Relaxed crystal structures

Sc5Si6 (Cmcm), relaxed in r2SCAN:
{"group": "Cmcm", "cell": {"a": 3.949, "b": 53.586, "c": 3.672}, "sites": [["Sc", "4c", 0, 0.0258, 0.25], ["Sc", "4c", 0, 0.6182, 0.25], ["Sc", "4c", 0, 0.4333, 0.25], ["Sc", "4c", 0, 0.2109, 0.25], ["Sc", "4c", 0, 0.8408, 0.25], ["Si", "4c", 0, 0.4851, 0.25], ["Si", "4c", 0, 0.0776, 0.25], ["Si", "4c", 0, 0.8925, 0.25], ["Si", "4c", 0, 0.67, 0.25], ["Si", "4c", 0, 0.3006, 0.25], ["Si", "4c", 0, 0.749, 0.25]]}

Y4Ge3 (I-43d), relaxed in r2SCAN:
{"group": "I-43d", "cell": {"a": 8.847}, "sites": [["Y", "16c", 0.0648, 0.0648, 0.0648], ["Ge", "12a", 0.375, 0, 0.25]]}

Sc3Si (P42/n), relaxed in r2SCAN:
{"group": "P4_2/n", "origin": 2, "cell": {"a": 11.06, "c": 5.64}, "sites": [["Sc", "8g", 0.034, 0.5834, 0.2279], ["Sc", "8g", 0.1114, 0.2106, 0.0313], ["Sc", "8g", 0.1344, 0.6651, 0.7147], ["Si", "8g", 0.0484, 0.2006, 0.5341]]}

Y3Si4 (Immm), relaxed in r2SCAN:
{"group": "Immm", "cell": {"a": 3.869, "b": 4.225, "c": 17.55}, "sites": [["Y", "2a", 0, 0, 0], ["Y", "4j", 0.5, 0, 0.1828], ["Si", "4i", 0, 0, 0.4339], ["Si", "4j", 0.5, 0, 0.3518]]}
